Relaxed point defects in TaCu5Ba4Nd2O14 (Pmm2)

Each is one defect in a periodic cell, named by the atoms that it adds and removes. Nearby atoms may have rearranged, and its site needn't be the most stable one. Unless it was free, the lattice is the bulk crystal's, which may come from another functional.

One interstitial O atom (Ba8Cu10Nd4O29Ta2, net moment 0.4 μB), relaxed in r2SCAN with the lattice free:
53
Lattice="0 0 7.8254 -7.8529 0 -15.6509 0 -11.9885 -7.8254" pbc="T T T"
O -7.852 -11.986 -21.508
Cu -7.852 -11.986 -19.596
O -7.852 -10.113 -19.603
Cu -7.852 -7.688 -19.546
O -7.852 -11.986 -17.695
Ba -5.928 -9.656 -17.623
O -7.852 -7.515 -17.596
O -7.852 -4.469 -17.596
O -5.864 -11.986 -15.833
Ta -7.852 -11.986 -15.703
O -7.852 -10.026 -15.605
Cu -7.852 -7.711 -15.626
O -5.887 -7.523 -15.624
Cu -7.852 -4.273 -15.626
O -7.852 -1.958 -15.605
Ta -3.925 -11.986 -15.509
O -3.925 -11.986 -13.704
O -7.852 -7.515 -13.664
Nd -5.885 -5.992 -13.687
O -7.852 -4.469 -13.664
Ba -5.902 -9.694 -13.617
O -7.852 -1.871 -11.777
Cu -3.925 -7.689 -11.709
O -5.89 -7.528 -11.724
O -5.89 -4.456 -11.724
Cu -7.852 -4.296 -11.721
Cu -3.925 -11.986 -11.483
O -3.925 -10.177 -11.518
Ba -1.923 -9.656 -9.798
O -3.925 -7.487 -9.767
O -3.925 -4.497 -9.767
Ba -5.928 -2.328 -9.798
Nd -5.884 -5.992 -9.748
O -1.987 -11.986 -8.008
O -3.925 -10.075 -8.009
O -3.925 -1.909 -8.009
Cu -3.925 -7.709 -7.811
O -1.964 -7.523 -7.798
O -5.887 -4.461 -7.798
Cu -3.925 -4.275 -7.811
Nd -1.966 -5.992 -5.862
Ba -1.949 -9.694 -5.792
O -3.925 -7.55 -5.841
O -3.925 -4.434 -5.841
Ba -5.902 -2.29 -5.792
O -1.961 -7.528 -3.899
O -1.961 -4.456 -3.899
Cu -3.925 -4.295 -3.884
O -3.925 -1.807 -3.693
Ba -1.923 -2.328 -1.972
Nd -1.966 -5.992 -1.922
O -1.964 -4.461 0.027
Ba -1.949 -2.29 2.034
